Relaxed structures from a DFT study of Te on Si's site at the double Shockley stacking fault (6,2) on (0001) in SiC (P63mc); 4H polytype

They can include metastable forms, forms that only their symmetry keeps from distorting, and reference structures, such as a clean host or a free molecule. Many lattices were held, and may come from another functional. Learned potentials proposed many of the starting structures, and made any amorphous part.

A periodic cell with the fault and a point defect at one site (144 C, 143 Si and 1 Te atoms), relaxed in r2SCAN:
288
Lattice="9.2277 -5.3276 0 0 10.6552 0 -1.538 0.8879 30.1994" pbc="T T T"
Si 4.622 -2.657 0.004
Si 3.111 0 0.004
Si 6.16 0.029 0.008
Si 1.556 2.693 0.004
Si 4.619 2.666 0.004
Si 7.712 2.662 0.02
Si 0.011 5.331 0.005
Si 3.106 5.32 0.008
Si 6.162 5.347 0.02
Te 0.282 0.162 0.132
C 7.68 -2.672 1.895
C 3.067 -0.019 1.9
C 6.142 -0.003 1.897
C 7.678 2.649 1.906
C 1.517 2.665 1.9
C 4.601 2.656 1.896
C -0.008 5.324 1.896
C 3.069 5.32 1.896
C 6.133 5.324 1.906
C 1.526 7.987 1.894
C 4.606 7.986 1.896
C -0.092 10.602 2.195
Si 6.138 -1.776 2.532
Si 4.603 0.878 2.534
Si 7.677 0.875 2.533
Si 3.062 3.547 2.534
Si 6.14 3.545 2.537
Si -0.012 3.55 2.537
Si 1.531 6.204 2.532
Si 4.596 6.211 2.533
Si 3.069 8.87 2.537
Si 1.536 0.887 2.551
Si 7.622 6.222 2.606
Si -0.029 8.817 2.606
C 6.137 -1.778 4.427
C 1.534 0.887 4.448
C 4.602 0.884 4.427
C 7.677 0.878 4.428
C -0.014 3.544 4.431
C 3.066 3.545 4.427
C 6.144 3.548 4.432
C 1.529 6.205 4.427
C 4.599 6.21 4.428
C 3.061 8.872 4.431
C 7.654 6.229 4.478
C -0.006 8.843 4.478
Si 7.672 -2.657 5.074
Si 3.066 -0.005 5.06
Si 6.138 -0.005 5.053
Si 7.675 2.648 5.072
Si 1.528 2.659 5.06
Si 4.603 2.658 5.054
Si -0.011 5.32 5.054
Si 3.065 5.319 5.053
Si 6.13 5.324 5.072
Si 1.535 7.973 5.074
Si 4.602 7.987 5.054
Si -0.013 10.648 5.057
C 3.068 -0.006 6.944
C 6.141 -0.004 6.94
C 1.528 2.662 6.944
C 4.603 2.659 6.94
C -0.01 5.325 6.94
C 3.066 5.322 6.94
C 4.605 7.986 6.94
C -0.011 10.65 6.945
C 7.679 -2.66 6.953
C 7.675 2.656 6.951
C 6.137 5.321 6.951
C 1.535 7.983 6.953
Si 4.605 -0.893 7.573
Si 7.68 -0.887 7.577
Si -0.01 1.773 7.574
Si 3.066 1.771 7.572
Si 6.139 1.77 7.576
Si 1.528 4.437 7.573
Si 4.601 4.433 7.576
Si 7.679 4.435 7.576
Si -0.009 7.099 7.576
Si 3.071 7.097 7.577
Si 6.142 7.1 7.576
Si 1.529 9.763 7.574
C 4.607 -0.891 9.464
C 7.682 -0.887 9.466
C -0.007 1.774 9.464
C 3.068 1.773 9.463
C 6.142 1.773 9.466
C 1.53 4.439 9.464
C 4.605 4.436 9.466
C 7.682 4.437 9.465
C -0.007 7.101 9.465
C 3.071 7.1 9.466
C 6.145 7.101 9.465
C 1.531 9.765 9.464
Si 7.683 -2.665 10.087
Si 3.069 -0.003 10.086
Si 6.144 -0.002 10.089
Si 1.531 2.662 10.087
Si 4.606 2.661 10.089
Si 7.682 2.661 10.088
Si -0.007 5.326 10.089
Si 3.069 5.325 10.089
Si 6.144 5.325 10.088
Si 1.532 7.989 10.087
Si 4.608 7.989 10.089
Si -0.007 10.653 10.087
C 7.685 -2.665 11.972
C 3.072 -0.002 11.971
C 6.147 -0.002 11.973
C 1.534 2.662 11.971
C 4.609 2.662 11.973
C 7.685 2.662 11.972
C -0.004 5.326 11.973
C 3.071 5.326 11.973
C 6.147 5.326 11.972
C 1.534 7.99 11.972
C 4.61 7.99 11.973
C -0.004 10.654 11.972
Si 6.148 -1.777 12.598
Si 1.534 0.886 12.597
Si 4.61 0.886 12.597
Si 7.686 0.886 12.597
Si -0.004 3.55 12.597
Si 3.072 3.55 12.598
Si 6.148 3.55 12.597
Si 1.534 6.214 12.598
Si 4.61 6.214 12.598
Si 7.686 6.214 12.597
Si -0.004 8.878 12.597
Si 3.072 8.878 12.597
C 6.15 -1.777 14.482
C 1.536 0.887 14.482
C 4.612 0.887 14.482
C 7.688 0.887 14.482
C -0.002 3.551 14.482
C 3.074 3.551 14.482
C 6.15 3.551 14.482
C 1.536 6.215 14.482
C 4.612 6.215 14.482
C 7.688 6.215 14.482
C -0.002 8.879 14.482
C 3.074 8.879 14.482
Si 4.613 -0.889 15.107
Si 7.689 -0.889 15.107
Si -0.001 1.775 15.107
Si 3.075 1.775 15.107
Si 6.15 1.775 15.106
Si 1.537 4.439 15.107
Si 4.613 4.439 15.107
Si 7.688 4.439 15.106
Si -0.001 7.103 15.106
Si 3.075 7.103 15.107
Si 6.151 7.103 15.107
Si 1.537 9.767 15.106
C 6.153 -3.552 16.992
C 1.539 -0.887 16.991
C 4.615 -0.888 16.991
C 7.691 -0.888 16.992
C 0.001 1.776 16.992
C 3.077 1.776 16.992
C 6.153 1.776 16.991
C 1.539 4.44 16.992
C 4.615 4.44 16.991
C 7.691 4.44 16.992
C 0.001 7.104 16.991
C 3.077 7.104 16.991
Si 4.615 -2.663 17.616
Si 7.691 -2.663 17.616
Si 0.001 0.001 17.616
Si 3.077 0.001 17.616
Si 6.153 0 17.615
Si 1.539 2.665 17.616
Si 4.615 2.665 17.615
Si 7.691 2.664 17.616
Si 0.001 5.328 17.616
Si 3.078 5.328 17.615
Si 6.153 5.328 17.616
Si 1.539 7.992 17.615
C 4.617 -2.662 19.501
C 7.693 -2.662 19.501
C 0.003 0.002 19.501
C 3.08 0.002 19.501
C 6.155 0.002 19.5
C 1.542 2.666 19.501
C 4.618 2.666 19.5
C 7.693 2.666 19.501
C 0.004 5.33 19.501
C 3.08 5.33 19.5
C 6.155 5.33 19.501
C 1.541 7.994 19.5
Si 7.693 -4.437 20.125
Si 3.079 -1.774 20.124
Si 6.155 -1.774 20.125
Si 1.542 0.89 20.125
Si 4.618 0.891 20.123
Si 7.692 0.89 20.124
Si 0.004 3.554 20.125
Si 3.08 3.555 20.124
Si 6.155 3.554 20.126
Si 1.543 6.218 20.123
Si 4.617 6.218 20.126
Si 0.003 8.881 20.125
C 7.695 -4.436 22.009
C 3.08 -1.773 22.007
C 6.155 -1.772 22.01
C 1.544 0.892 22.009
C 4.62 0.894 22.007
C 7.694 0.891 22.007
C 0.006 3.556 22.009
C 3.083 3.556 22.008
C 6.157 3.556 22.011
C 1.546 6.219 22.007
C 4.619 6.219 22.011
C 0.004 8.881 22.01
Si 6.157 -3.549 22.64
Si 1.544 -0.885 22.637
Si 4.615 -0.881 22.634
Si 7.695 -0.883 22.637
Si 0.006 1.78 22.637
Si 3.084 1.782 22.636
Si 6.158 1.78 22.641
Si 1.546 4.445 22.636
Si 4.62 4.444 22.642
Si 7.695 4.444 22.64
Si 0.006 7.102 22.634
Si 3.083 7.108 22.641
C 6.16 -3.547 24.532
C 1.544 -0.885 24.526
C 4.612 -0.876 24.52
C 7.695 -0.884 24.526
C 0.01 1.782 24.528
C 3.089 1.785 24.524
C 6.162 1.782 24.534
C 1.552 4.446 24.524
C 4.624 4.445 24.535
C 7.698 4.444 24.532
C 0.01 7.096 24.521
C 3.087 7.109 24.534
Si 6.146 -1.763 25.134
Si 1.554 0.895 25.142
Si 0.015 3.562 25.142
Si 0.008 8.867 25.135
Si 7.702 -4.433 25.154
Si 3.082 -1.768 25.156
Si 4.622 0.897 25.155
Si 7.699 0.889 25.156
Si 3.087 3.557 25.155
Si 6.162 3.558 25.16
Si 1.55 6.218 25.155
Si 4.624 6.22 25.16
C 3.083 -1.768 27.046
C 6.135 -1.756 27.005
C 1.564 0.897 27.02
C 4.625 0.902 27.042
C 7.701 0.889 27.045
C 0.022 3.569 27.02
C 3.089 3.558 27.042
C 1.556 6.217 27.042
C 0.01 8.854 27.005
C 7.718 -4.424 27.055
C 6.165 3.562 27.051
C 4.631 6.221 27.051
Si 7.686 -2.604 27.605
Si 0.051 10.621 27.605
Si 4.621 -2.655 27.672
Si 3.093 0.008 27.68
Si 6.157 0.011 27.675
Si 1.548 2.669 27.664
Si 4.624 2.675 27.681
Si 7.702 2.664 27.672
Si 0.016 5.337 27.68
Si 3.091 5.33 27.681
Si 6.177 5.341 27.675
Si 1.551 7.989 27.675
C 7.634 -2.391 29.435
C 0.209 10.47 29.435
C 4.621 -2.653 29.572
C 3.115 0.01 29.576
C 6.145 0.05 29.575
C 1.542 2.665 29.557
C 4.624 2.688 29.578
C 7.703 2.663 29.571
C 3.103 5.323 29.578
C 6.168 5.336 29.583
C 0.029 5.356 29.576
C 1.579 7.959 29.575
Si 6.107 -1.705 30.195
Si 0.04 8.805 30.195

A periodic cell with the fault and a point defect at one site (144 C, 143 Si and 1 Te atoms), relaxed in r2SCAN:
288
Lattice="9.2277 -5.3276 0 0 10.6552 0 -1.538 0.8879 30.1994" pbc="T T T"
Si 7.679 -2.681 0.018
Si 6.174 -0.02 0.006
Si 1.55 2.647 0.018
Si 7.675 2.634 0.003
Si 4.617 2.654 0.003
Si 0.001 5.323 0.002
Si 3.055 5.307 0.007
Si 1.555 7.962 0.003
Si 4.613 7.982 0.003
Te 0.001 10.329 0.132
C 4.616 -2.654 1.894
C 7.684 -2.645 1.905
C 3.074 0.013 1.893
C 6.155 0.011 1.895
C 1.545 2.682 1.905
C 4.614 2.674 1.894
C 7.679 2.682 1.899
C 0.001 5.343 1.894
C 3.074 5.338 1.895
C 6.155 5.341 1.893
C 1.55 8.009 1.899
C 0 0.108 2.194
Si 3.081 -1.764 2.536
Si 6.148 -1.757 2.531
Si 4.621 0.9 2.531
Si 7.688 0.903 2.533
Si 0 3.566 2.536
Si 3.081 3.57 2.531
Si 6.148 3.563 2.536
Si 1.541 6.231 2.533
Si 4.608 6.228 2.531
Si 0.001 8.882 2.549
Si 7.651 -4.383 2.605
Si 1.578 0.945 2.605
C 3.076 -1.759 4.43
C 6.15 -1.76 4.426
C 4.619 0.902 4.425
C 7.692 0.901 4.426
C 0 3.56 4.431
C 3.079 3.568 4.426
C 6.152 3.568 4.43
C 1.537 6.228 4.426
C 4.609 6.229 4.426
C 0 8.884 4.447
C 7.661 -4.415 4.477
C 1.567 0.912 4.477
Si 4.613 -2.65 5.053
Si 7.683 -2.642 5.071
Si 0 0.015 5.056
Si 3.091 0.012 5.073
Si 6.154 0.014 5.052
Si 1.545 2.685 5.071
Si 4.615 2.677 5.053
Si 7.69 2.675 5.059
Si 0 5.34 5.052
Si 3.074 5.342 5.052
Si 6.137 5.34 5.073
Si 1.538 8.003 5.059
C 4.615 -2.654 6.939
C 0 0.012 6.944
C 6.153 0.011 6.939
C 4.612 2.674 6.939
C 7.687 2.674 6.943
C 0 5.34 6.939
C 3.075 5.339 6.939
C 1.54 8.001 6.943
C 7.689 -2.647 6.95
C 3.083 0.007 6.952
C 1.538 2.68 6.95
C 6.145 5.335 6.952
Si 6.151 -3.542 7.574
Si 1.539 -0.878 7.573
Si 4.618 -0.88 7.576
Si 7.69 -0.874 7.575
Si 0 1.788 7.575
Si 3.077 1.786 7.574
Si 6.15 1.786 7.572
Si 4.609 4.448 7.576
Si 7.689 4.45 7.573
Si 1.537 4.454 7.575
Si 0 7.115 7.571
Si 3.077 7.114 7.572
C 6.151 -3.545 9.464
C 1.538 -0.881 9.463
C 4.616 -0.882 9.465
C 7.69 -0.879 9.465
C 0 1.784 9.464
C 3.075 1.783 9.464
C 6.15 1.783 9.463
C 1.537 4.449 9.465
C 4.611 4.446 9.465
C 7.689 4.447 9.463
C 0 7.111 9.462
C 3.077 7.111 9.463
Si 4.614 -2.658 10.088
Si 7.689 -2.656 10.087
Si 0 0.007 10.086
Si 3.076 0.006 10.086
Si 6.152 0.007 10.088
Si 1.538 2.672 10.086
Si 4.613 2.67 10.088
Si 7.689 2.671 10.085
Si 0 5.336 10.087
Si 3.075 5.335 10.088
Si 6.151 5.333 10.086
Si 1.538 7.998 10.085
C 4.614 -2.66 11.972
C 7.69 -2.659 11.971
C 0 0.005 11.971
C 3.077 0.004 11.971
C 6.152 0.005 11.972
C 1.539 2.668 11.971
C 4.614 2.668 11.972
C 7.69 2.668 11.97
C 0 5.332 11.972
C 3.076 5.332 11.972
C 6.152 5.332 11.971
C 1.538 7.996 11.97
Si 7.69 -4.436 12.596
Si 3.076 -1.772 12.596
Si 6.152 -1.772 12.596
Si 1.539 0.892 12.596
Si 4.614 0.892 12.596
Si 7.69 0.892 12.596
Si 0.001 3.556 12.596
Si 3.076 3.556 12.596
Si 6.152 3.555 12.596
Si 1.538 6.22 12.596
Si 4.614 6.219 12.597
Si 0 8.883 12.595
C 7.69 -4.438 14.481
C 3.076 -1.774 14.481
C 6.153 -1.774 14.481
C 1.539 0.89 14.481
C 4.614 0.889 14.481
C 7.69 0.89 14.481
C 0.001 3.553 14.481
C 3.077 3.554 14.481
C 6.153 3.553 14.481
C 1.539 6.217 14.481
C 4.615 6.217 14.481
C 0.001 8.881 14.48
Si 6.153 -3.551 15.106
Si 1.538 -0.887 15.105
Si 4.614 -0.887 15.105
Si 7.69 -0.887 15.105
Si 0.001 1.777 15.105
Si 3.076 1.777 15.105
Si 6.152 1.777 15.106
Si 1.539 4.441 15.105
Si 4.615 4.441 15.106
Si 7.69 4.441 15.105
Si 0.001 7.105 15.106
Si 3.077 7.105 15.105
C 6.153 -3.553 16.991
C 1.538 -0.889 16.99
C 4.614 -0.889 16.99
C 7.691 -0.889 16.99
C 0.001 1.775 16.991
C 3.076 1.775 16.99
C 6.152 1.775 16.991
C 1.539 4.439 16.99
C 4.615 4.439 16.99
C 7.691 4.439 16.991
C 0.001 7.103 16.991
C 3.077 7.103 16.99
Si 4.615 -2.665 17.615
Si 7.691 -2.665 17.615
Si 0.001 -0.001 17.615
Si 3.076 -0.001 17.614
Si 6.152 -0.002 17.614
Si 1.538 2.663 17.615
Si 4.614 2.663 17.615
Si 7.69 2.662 17.615
Si 0.001 5.326 17.614
Si 3.077 5.327 17.614
Si 6.153 5.326 17.615
Si 1.539 7.99 17.615
C 7.69 -2.667 19.501
C 3.076 -0.003 19.498
C 6.152 -0.003 19.499
C 1.538 2.661 19.5
C 4.614 2.661 19.5
C 7.69 2.66 19.5
C 0 5.324 19.499
C 3.076 5.325 19.498
C 6.152 5.325 19.5
C 1.538 7.988 19.5
C 4.615 7.989 19.5
C 0 10.652 19.5
Si 6.152 -1.779 20.125
Si 1.538 0.885 20.124
Si 4.614 0.884 20.122
Si 7.69 0.884 20.123
Si 0 3.549 20.125
Si 3.075 3.549 20.122
Si 6.152 3.548 20.124
Si 1.538 6.211 20.122
Si 4.614 6.213 20.124
Si 7.69 6.212 20.124
Si 0 8.876 20.124
Si 3.077 8.877 20.123
C 6.152 -1.781 22.01
C 1.539 0.884 22.009
C 4.615 0.881 22.006
C 7.689 0.881 22.007
C -0.001 3.547 22.01
C 3.075 3.548 22.006
C 6.151 3.546 22.008
C 1.536 6.208 22.006
C 4.612 6.212 22.009
C 7.689 6.21 22.008
C 0 8.873 22.008
C 3.076 8.876 22.006
Si 4.614 -0.894 22.64
Si 7.689 -0.894 22.641
Si -0.001 1.771 22.638
Si 3.081 1.773 22.633
Si 6.152 1.768 22.635
Si 1.538 4.433 22.64
Si 4.612 4.435 22.635
Si 7.689 4.434 22.636
Si -0.001 7.095 22.635
Si 3.07 7.1 22.633
Si 6.152 7.098 22.638
Si 1.539 9.762 22.636
C 4.614 -0.899 24.533
C 7.69 -0.898 24.534
C 0 1.768 24.53
C 3.088 1.772 24.519
C 6.153 1.762 24.523
C 1.538 4.429 24.533
C 4.613 4.434 24.525
C 7.69 4.429 24.527
C -0.001 7.089 24.523
C 3.064 7.1 24.519
C 6.152 7.095 24.53
C 1.539 9.761 24.525
Si 1.552 0.888 25.133
Si 6.15 3.535 25.141
Si 4.6 6.216 25.133
Si 0.002 8.863 25.141
Si 6.153 -1.786 25.159
Si 4.618 0.878 25.154
Si 7.69 0.877 25.154
Si 0 3.542 25.159
Si 3.08 3.544 25.155
Si 1.534 6.205 25.154
Si 7.69 6.204 25.153
Si 3.073 8.872 25.155
C 6.156 -1.792 27.05
C 1.565 0.894 27.003
C 4.622 0.873 27.041
C 7.691 0.875 27.041
C -0.002 3.536 27.05
C 3.081 3.543 27.044
C 6.148 3.526 27.019
C 1.531 6.2 27.041
C 4.588 6.221 27.003
C 0.006 8.853 27.019
C 3.073 8.87 27.044
C 7.691 6.185 27.053
Si 0.055 -0.025 27.603
Si 6.098 5.303 27.603
Si 7.691 -2.69 27.675
Si 3.085 -0.009 27.673
Si 6.158 -0.013 27.68
Si 4.614 2.646 27.679
Si 1.544 2.654 27.67
Si 7.691 2.654 27.663
Si -0.005 5.314 27.68
Si 3.069 5.318 27.674
Si 1.54 7.974 27.679
Si 4.61 7.982 27.67
C 0.264 -0.087 29.433
C 5.889 5.241 29.434
C 7.691 -2.681 29.582
C 3.124 -0.018 29.574
C 6.169 -0.02 29.577
C 4.605 2.626 29.574
C 1.545 2.654 29.57
C 7.691 2.661 29.555
C -0.015 5.308 29.578
C 3.029 5.31 29.574
C 1.549 7.954 29.574
C 4.609 7.981 29.57
Si 1.622 0.892 30.194
Si 4.531 6.22 30.194
